Relaxed structures: amorphous Hf82Zr10La8 oxide

A learned potential made each cell by melting and quenching, and DFT then relaxed it at 0 K.

A cell of the glass, with its volume free (Hf28La2O67Zr4), relaxed in r2SCAN+rVV10:
101
Lattice="10.7733 0 0 0 10.7733 0 0 0 10.7733" pbc="T T T"
O 2.261 1.383 0.054
O 7.505 9.769 0.059
O 7.773 3.465 0.209
O 2.406 9.549 0.327
O 10.465 3.148 0.506
O 5.22 8.453 0.607
Hf 9.503 10.298 0.582
Hf 1.657 3.207 0.671
Hf 5.894 0.545 0.876
O 2.684 6.827 0.964
Zr 6.017 3.998 1.074
Hf 7.031 7.999 1.195
O 5.638 6.13 1.344
O 8.15 0.989 1.394
Hf 2.099 0.172 1.734
O 0.121 0.202 1.794
Hf 8.907 2.908 1.805
O 4.192 0.261 2.128
O 1.804 4.65 2.067
O 0.656 8.047 2.139
O 5.96 2.043 2.301
O 8.898 9.244 2.427
O 6.376 9.83 2.378
O 2.402 2.227 2.546
O 7.587 4.286 2.636
O 4.746 4.164 2.775
Hf 1.897 6.635 2.916
O 6.964 7.209 3.085
O 3.845 7.981 3.144
O 10.414 2.781 3.215
Hf 7.902 0.092 3.349
Hf 5.005 6.247 3.264
Hf 4.33 2.236 3.484
O 8.157 2.093 3.716
Hf 4.849 9.659 3.708
O 1.755 10.057 3.683
Hf 1.314 3.64 3.803
O 0.37 5.491 3.764
Hf 10.648 9.028 3.826
O 3.206 5.668 4.139
O 9.549 10.725 4.523
Hf 7.159 3.799 4.597
O 3.962 0.48 4.708
O 6.517 0.064 4.777
O 1.144 7.563 4.84
O 9.347 7.707 4.832
O 5.89 5.473 4.915
Hf 7.474 7.045 5.04
O 5.702 8.268 4.979
O 1.071 1.64 5.055
Zr 9.735 1.943 5.107
O 5.525 2.702 5.107
O 2.852 3.305 5.157
O 8.482 5.266 5.279
Hf 2.163 0.019 5.559
Hf 10.449 5.936 5.569
O 10.771 3.812 5.651
O 7.942 2.573 6.106
Hf 3.635 5.035 6.067
O 0.568 9.608 6.134
O 3.502 7.051 6.331
Hf 6.256 1.23 6.539
O 1.618 5.6 6.694
O 3.192 9.416 6.812
Hf 1.344 2.769 6.899
Hf 1.689 7.91 6.9
Hf 5.016 8.17 6.898
O 6.935 7.169 7.003
O 10.201 1.495 7.094
O 5.759 10.024 7.19
O 10.57 7.083 7.341
O 1.914 0.941 7.452
O 5.006 5.168 7.494
O 4.739 1.734 7.742
O 2.946 3.788 7.706
Zr 10.362 10.379 7.946
O 7.57 0.783 8.114
O 8.81 9.049 8.26
O 6.689 3.65 8.405
O 8.693 5.398 8.425
O 0.407 3.658 8.468
Hf 6.716 5.739 8.539
O 1.064 9.126 8.702
Hf 4.716 3.413 8.841
Hf 1.607 5.235 8.79
Hf 6.938 9.824 8.831
La 8.893 2.889 8.853
O 5.342 7.782 8.858
O 2.6 7.095 9.098
Hf 9.437 7.165 9.079
La 3.197 10.696 9.077
O 9.977 0.536 9.688
O 5.373 10.731 9.838
O 5.35 5.116 10.033
O 0.258 6.222 9.971
O 2.741 4.279 10.15
O 7.622 7.041 10.173
Zr 4.34 6.911 10.517
O 10.048 8.496 10.643
O 5.125 2.483 10.687
Hf 1.256 7.953 10.732

A cell of the glass, with its volume free (Hf28La4O68Zr3), relaxed in r2SCAN+rVV10:
103
Lattice="10.9195 0 0 0 10.9195 0 0 0 10.9195" pbc="T T T"
O 7.29 6.773 0.138
O 9.486 8.338 0.124
O 1.094 6.147 0.187
O 1.207 8.653 0.2
O 4.262 0.199 0.372
Hf 3.082 5.661 0.451
Hf 3.25 9.318 0.482
O 1.555 0.238 0.584
Hf 2.975 1.786 0.564
O 5.329 8.408 0.639
O 8.377 2.434 0.691
Hf 7.48 8.893 0.829
O 6.885 10.853 0.778
O 2.457 3.785 0.968
Hf 10.631 10.131 0.989
O 9.424 5.127 1.189
Hf 10.082 3.319 1.664
O 3.047 7.495 1.681
Hf 0.831 7.344 1.91
O 8.844 9.977 1.931
Hf 5.549 6.703 1.983
O 10.265 1.094 2.074
Hf 8.066 0.979 2.154
O 6.143 1.998 2.306
O 4.093 5.197 2.284
O 7.189 7.873 2.5
O 0.634 9.213 2.528
O 2.887 1.826 2.62
O 3.374 9.903 2.58
O 6.907 5.418 2.814
O 0.592 4.084 3.029
Zr 2.797 3.833 3.066
O 10.211 6.846 3.14
O 8.496 2.857 3.335
Hf 6.494 3.585 3.405
La 1.1 0.333 3.703
O 1.772 6.778 3.683
La 4.838 0.639 3.759
Zr 8.323 6.769 3.841
Hf 3.184 8.351 3.82
O 7.3 0.285 3.913
O 4.965 7.351 3.863
O 4.565 3.267 4.142
O 9.232 5.093 4.647
Hf 0.428 5.478 4.594
O 7.961 8.495 4.899
O 10.397 9.994 4.87
O 10.523 1.809 5.003
O 2.342 4.478 4.963
O 1.962 9.385 5.08
O 4.539 9.47 5.057
O 2.437 1.614 5.339
Hf 8.533 10.435 5.342
Hf 9.035 3.152 5.375
O 6.912 3.501 5.363
O 6.896 6.364 5.574
Hf 6.052 8.274 5.713
Hf 3.658 3.173 6.037
O 10.784 6.989 6.05
O 4.896 1.468 6.209
O 10.853 4.083 6.225
O 8.31 1.421 6.397
Hf 0.399 8.992 6.445
Hf 0.866 2.102 6.541
O 6.697 10.107 6.454
Hf 6.701 4.923 6.843
O 9.321 9.639 7.07
O 1.191 0.106 7.242
O 8.532 4.258 7.232
La 3.549 10.094 7.161
Hf 6.521 0.987 7.331
O 4.846 4.216 7.285
O 2.16 8.186 7.322
O 2.22 3.305 7.45
Hf 10.069 5.703 7.546
O 5.35 7.91 7.566
O 0.068 2.17 8.407
O 0.978 5.839 8.42
O 9.099 7.148 8.582
O 0.154 8.994 8.645
O 5.109 0.191 8.654
O 6.456 2.613 8.801
O 6.44 5.6 8.764
O 7.729 0.38 9.003
Hf 8.986 9.413 8.958
Hf 1.626 7.687 9.17
Hf 1.076 0.297 9.302
Hf 1.192 3.831 9.334
La 8.923 2.458 9.396
Zr 5.058 4.129 9.411
O 9.912 4.731 9.384
O 2.63 9.889 9.416
O 2.251 1.937 9.62
O 3.101 4.65 9.564
Hf 5.703 7.383 9.572
O 7.129 8.845 9.635
O 3.518 7.501 9.968
O 10.098 10.906 10.049
Hf 5.892 0.95 10.279
Hf 9.143 6.3 10.563
O 4.787 2.633 10.774
O 0.127 3.005 10.913
O 5.089 5.683 10.913

A cell of the glass, with its volume free (Hf28La2O65Zr3), relaxed in r2SCAN+rVV10:
98
Lattice="10.8048 0 0 0 10.8048 0 0 0 10.8048" pbc="T T T"
O 1.459 9.248 0.067
O 10.783 3.812 0.228
O 9.789 8.759 0.201
O 2.057 1.857 0.327
O 1.087 6.644 0.598
O 3.62 7.548 0.55
O 9.155 5.785 0.82
O 2.953 4.32 0.908
Hf 6.774 2.553 1.034
Hf 8.062 8.592 1.248
O 4.469 1.96 1.335
O 4.922 9.905 1.368
O 6.274 4.446 1.578
Hf 0.443 8.351 1.634
O 8.76 2.443 1.928
Hf 9.739 4.288 1.943
Hf 10.177 0.95 2.113
Hf 2.52 2.748 2.113
Hf 2.302 5.825 2.096
O 6.467 7.544 2.059
O 8.431 10.328 2.178
O 4.316 6.058 2.393
Hf 4.336 8.166 2.385
O 0.581 2.506 2.577
O 0.735 10.139 2.649
O 6.61 1.317 2.698
O 9.496 7.832 2.674
Hf 4.813 0.572 2.848
O 2.145 7.792 2.87
O 0.387 5.339 2.954
O 8.22 4.818 3.226
Hf 6.257 5.773 3.153
O 2.54 4.378 3.62
O 3.551 1.934 3.735
O 3.686 9.754 3.669
Hf 7.854 0.302 4.119
O 9.781 0.782 4.117
O 5.059 7.476 4.274
Hf 1.721 9.575 4.476
O 5.633 4.49 4.587
Hf 9.045 7.501 4.621
O 5.827 10.738 4.663
Hf 0.731 4.707 4.919
O 7.372 6.35 4.92
O 7.928 9.132 4.9
O 7.313 2.2 5.061
Hf 3.874 3.549 5.137
Hf 8.067 4.024 5.054
O 0.157 8.517 5.11
O 10.001 3.419 5.178
O 10.065 5.991 5.478
Hf 4.78 9.07 5.472
O 1.674 0.186 5.863
O 1.947 3.447 6.037
O 2.886 8.719 6.013
O 8.169 0.294 6.303
La 10.523 1.396 6.309
O 1.549 5.996 6.349
O 4.707 2.471 6.494
O 4.034 5.142 6.52
Zr 5.862 6.038 6.509
Hf 6.12 1.159 6.601
O 7.27 4.569 6.767
O 6.076 8.138 6.79
O 4.523 10.641 6.755
Hf 0.315 7.459 6.916
O 9.15 7.824 6.907
Hf 7.837 9.275 7.103
Hf 2.782 10.376 7.704
Hf 2.381 4.732 7.776
O 7.103 2.231 7.988
O 1.23 9.017 8.095
O 6.619 10.523 8.295
O 9.815 2.042 8.434
O 5.95 5.766 8.535
O 1.244 0.666 8.647
O 0.533 4.303 8.578
O 9.157 10.093 8.567
O 2.629 3.021 8.826
Zr 7.234 4.147 8.776
O 8.733 5.38 8.929
O 0.506 6.935 8.884
O 3.772 8.938 8.972
O 4.056 0.594 9.213
Hf 8.151 1.087 9.248
O 3.123 5.966 9.165
Hf 0.656 2.5 9.611
Hf 0.046 10.044 9.632
Hf 2.314 7.725 9.745
O 5.502 3.457 10.046
Hf 10.333 5.544 9.979
Zr 5.437 9.933 10.005
Hf 3.866 2.262 10.155
O 8.055 2.917 10.296
O 6.871 8.627 10.415
O 6.635 0.773 10.668
La 5.028 5.749 10.718
O 10.216 0.817 10.773

A cell of the glass, with its volume free (Hf27La2O65Zr4), relaxed in r2SCAN+rVV10:
98
Lattice="10.6867 0 0 0 10.6867 0 0 0 10.6867" pbc="T T T"
O 10.643 6.565 0.132
La 4.88 9.422 0.057
O 6.019 4.712 0.176
Hf 0.674 0.051 0.314
O 2.15 5.271 0.372
O 2.7 10.685 0.406
O 10.001 3.769 0.459
O 3.104 7.536 0.53
Hf 9.441 8.141 0.479
O 5.21 1.52 0.644
O 7.581 2.377 0.849
O 9.7 1.098 0.911
Hf 1.308 3.687 1.313
Hf 6.906 5.981 1.416
O 3.154 2.905 1.529
O 6.043 7.851 1.456
O 10.566 9.364 1.672
O 4.389 5.431 1.991
Hf 9.199 2.798 2.174
Hf 6.368 1.4 2.289
Hf 2.637 6.639 2.321
O 8.65 7.565 2.268
O 7.843 4.484 2.384
O 0.598 2.179 2.641
O 5.801 10.234 2.787
O 1.924 4.808 3.058
Hf 6.881 8.483 3.193
Zr 3.876 3.724 3.338
O 8.084 1.747 3.443
O 10.035 4.251 3.417
O 1.26 7.694 3.36
O 5.179 2.217 3.529
O 6.699 6.408 3.553
Hf 10.126 8.612 3.695
O 3.668 7.129 3.941
O 8.326 9.607 3.948
O 2.994 10.572 3.982
O 10.522 10.568 4.144
Hf 1.402 1.065 4.156
Hf 8.411 5.281 4.246
O 2.471 2.799 4.565
O 9.178 7.005 4.813
O 5.681 8.442 4.77
Hf 4.803 10.291 4.821
Hf 0.794 4.092 4.887
O 4.488 4.576 5.023
Hf 8.722 0.636 5.104
Hf 5.424 6.362 5.21
O 0.003 2.124 5.388
Zr 2.209 7.728 5.361
O 1.148 5.979 5.541
O 6.741 0.085 5.572
O 7.009 4.884 5.637
O 0.243 8.516 5.648
O 9.595 4.642 5.925
O 3.661 9.176 6.267
O 4.534 0.98 6.369
O 7.913 2.1 6.407
O 3.673 6.556 6.375
Hf 10.199 6.604 6.702
O 1.472 0.15 6.751
O 1.469 3.662 6.826
O 9.501 0.176 6.865
O 6.138 6.952 7.046
Hf 7.907 3.908 7.205
La 3.64 3.978 7.235
Hf 6.393 0.88 7.415
Hf 0.556 1.98 7.411
O 1.362 7.84 7.606
Hf 3.303 0.08 7.685
O 9.183 8.189 7.684
Zr 0.014 9.539 7.712
O 5.994 3.072 7.812
Zr 4.397 7.735 7.846
O 8.491 5.848 7.947
O 6.083 9.378 8.123
O 9.883 3.161 8.34
O 2.43 1.823 8.394
O 0.357 5.755 8.481
Hf 7.375 7.742 8.625
O 3.251 6.15 8.797
O 3.327 9.133 8.93
O 4.714 0.912 9.002
O 10.576 0.631 9.109
O 7.413 1.211 9.163
O 7.906 3.78 9.391
Hf 1.553 7.093 9.561
O 5.467 7.175 9.627
O 4.128 3.66 9.681
Hf 9.534 5.154 9.655
O 0.424 8.945 9.838
Hf 9.086 1.977 9.883
Hf 6.135 2.858 9.922
O 8.032 9.008 10.094
Hf 3.276 1.841 10.406
Hf 4.19 5.598 10.539
O 8.121 6.46 10.486
O 1.288 2.158 10.672

A cell of the glass, with its volume free (Hf27La4O66Zr3), relaxed in r2SCAN+rVV10:
100
Lattice="10.671 0 0 0 10.671 0 0 0 10.671" pbc="T T T"
O 1.955 2.556 0.202
O 10.523 7.485 0.219
O 4.58 8.944 0.242
O 7.665 2.736 0.299
O 6.648 7.305 0.319
O 4.246 5.93 0.36
O 2.416 7.838 0.442
Hf 10.482 5.404 0.64
O 4.453 2.904 0.687
O 0.924 9.898 0.686
La 6.262 4.98 0.882
Hf 6.005 1.518 0.965
O 8.506 8.857 1.016
O 10.274 1.444 1.384
Hf 6.391 9.017 1.375
Hf 2.958 9.768 1.412
O 1.602 5.043 1.538
Hf 3.048 6.478 1.979
Hf 10.36 8.741 1.97
Hf 8.742 2.402 2.115
Zr 2.694 3.197 2.078
O 9.708 4.207 2.091
O 4.867 0.073 2.177
O 7.452 0.653 2.332
O 10.041 6.715 2.492
O 2.498 0.882 2.587
O 6.527 3.026 2.557
O 4.041 4.856 2.634
O 4.137 8.1 2.65
O 1.459 8.979 2.992
O 6.453 5.66 3.174
O 6.789 8.655 3.356
O 9.538 9.821 3.479
O 3.929 2.704 3.639
O 1.287 3.35 3.585
Zr 0.332 5.16 3.677
O 1.921 6.422 3.753
O 9.206 2.136 4.024
Hf 5.489 4.063 3.967
Hf 4.107 0.736 4.115
La 0.628 0.96 4.113
Hf 7.708 10.445 4.194
La 8.049 6.828 4.31
Hf 4.818 8.388 4.547
O 3.211 9.694 4.833
O 5.66 10.234 4.859
O 9.471 4.795 4.973
O 10.388 7.125 5.05
Zr 1.531 8.209 4.972
O 5.193 2.036 5.438
O 2.53 1.372 5.643
O 6.91 4.147 5.56
O 4.153 4.775 5.644
O 7.699 1.175 5.731
O 3.331 7.398 5.653
Hf 8.735 3.055 5.832
O 5.973 7.277 5.78
O 8.193 9.191 5.788
O 0.789 9.97 5.969
Hf 3.588 2.981 6.29
O 10.465 2.074 6.464
O 1.11 4.827 6.543
Hf 10.107 6.153 6.838
O 8.004 6.5 6.94
Hf 2.765 6.004 7.023
O 1.203 7.45 7.044
Hf 6.154 1.564 7.183
Hf 6.115 5.156 7.189
Hf 7.019 8.383 7.209
Hf 2.181 10.562 7.356
O 9.465 4.251 7.506
La 9.263 0.103 7.551
O 5.123 3.319 7.644
O 4.054 0.862 7.732
O 7.846 2.43 7.795
O 6.535 10.383 7.751
Hf 0.63 3.25 7.967
O 2.7 3.695 8.046
O 4.552 6.075 8.009
O 1.721 1.523 8.513
O 3.047 9.054 8.501
O 5.589 8.289 8.644
O 8.401 8.79 8.642
O 10.095 6.867 8.705
O 0.567 9.975 8.699
O 6.919 4.766 8.927
O 2.303 6.421 8.999
O 9.923 1.834 9.214
Hf 1.072 8.023 9.241
Hf 8.568 3.63 9.336
Hf 4.998 10.191 9.252
O 5.527 1.593 9.529
Hf 3.581 2.308 9.517
Hf 4.067 7.298 9.648
O 10.654 4.175 9.728
Hf 8.52 7.519 10.145
O 3.269 0.385 10.393
Hf 0.71 1.005 10.407
O 8.568 5.47 10.637
O 6.545 10.449 10.662

A cell of the glass, with its volume free (Hf28La2O65Zr3), relaxed in r2SCAN+rVV10:
98
Lattice="10.6491 0 0 0 10.6491 0 0 0 10.6491" pbc="T T T"
O 7.606 4.643 0.021
Hf 3.935 0.678 0.064
O 2.215 10.221 0.137
Hf 0.404 5.101 0.417
Hf 7.597 0.401 0.803
O 4.709 9.529 0.829
O 2.305 4.399 1.064
O 9.14 6.038 1.127
O 0.882 6.97 1.131
Zr 2.317 8.448 1.099
O 8.257 2.238 1.423
O 5.703 3.818 1.354
Zr 4.223 5.354 1.565
Hf 9.588 8.033 1.571
O 7.932 9.249 1.638
O 0.349 9.463 1.649
O 3.7 1.861 1.741
O 0.622 1.525 1.805
Hf 7.458 4.925 2.045
O 0.188 4.082 2.32
O 3.583 7.23 2.302
O 6.075 6.246 2.358
O 6.333 0.504 2.456
Hf 2.212 2.999 2.611
Hf 5.519 2.26 2.754
Hf 9.622 2.374 2.778
La 6.004 8.79 2.946
O 2.573 9.454 2.858
O 3.789 4.205 3.265
Hf 0.783 10.408 3.42
O 7.081 3.425 3.489
O 9.395 7.887 3.545
O 9.44 0.574 3.611
O 8.728 5.264 3.629
O 1.865 1.363 3.939
Hf 0.074 5.147 4.153
O 1.824 6.24 4.202
Hf 2.907 7.991 4.297
O 4.685 1.841 4.441
O 1.584 3.75 4.564
O 9.756 3.265 4.652
O 1.126 8.977 4.826
O 4.491 9.242 4.821
O 7.54 9.525 4.951
O 4.298 6.607 5.134
Hf 7.905 4.227 5.272
Hf 3.091 5.022 5.402
Hf 8.673 7.854 5.385
O 7.261 6.443 5.518
Hf 8.599 0.445 5.624
O 10.077 6.385 5.62
O 0.077 0.612 5.776
O 7.476 2.218 5.804
Hf 1.531 2.044 5.864
O 5.855 4.369 5.891
Hf 5.303 2.475 6.159
O 3.286 3.134 6.375
O 2.599 0.369 6.634
O 9.584 9.262 6.582
O 5.764 0.524 6.684
O 2.761 8.386 6.72
Hf 4.301 9.799 6.71
O 1.57 5.47 6.787
Hf 5.742 6.262 6.835
Hf 1.011 9.608 6.805
O 9.043 4.424 7.016
O 0.573 2.741 7.506
O 3.897 5.597 7.459
Hf 10.397 6.074 7.569
O 8.328 0.452 7.668
O 5.288 8.137 7.653
O 8.627 7.299 7.855
O 0.693 7.845 7.988
Hf 2.589 6.958 8.229
O 5.156 2.641 8.283
Hf 6.514 0.943 8.532
O 6.575 5.416 8.477
Hf 9.52 3.184 8.553
O 0.381 10.419 8.626
La 2.707 3.691 8.725
Hf 9.183 9.492 8.731
O 4.593 10.455 8.875
O 7.671 2.586 8.974
O 9.735 5.126 9.311
O 1.492 5.665 9.363
O 7.118 9.908 9.608
Hf 8.045 6.405 9.707
O 2.506 1.765 9.832
Hf 6.04 3.782 9.847
Zr 5.305 8.595 9.76
O 3.348 7.772 9.907
O 0.122 2.986 10.183
O 4.375 4.883 10.177
O 9.248 8.082 10.174
O 9.356 0.315 10.373
Hf 0.68 0.904 10.43
O 5.924 1.492 10.556
O 6.495 7.307 10.551
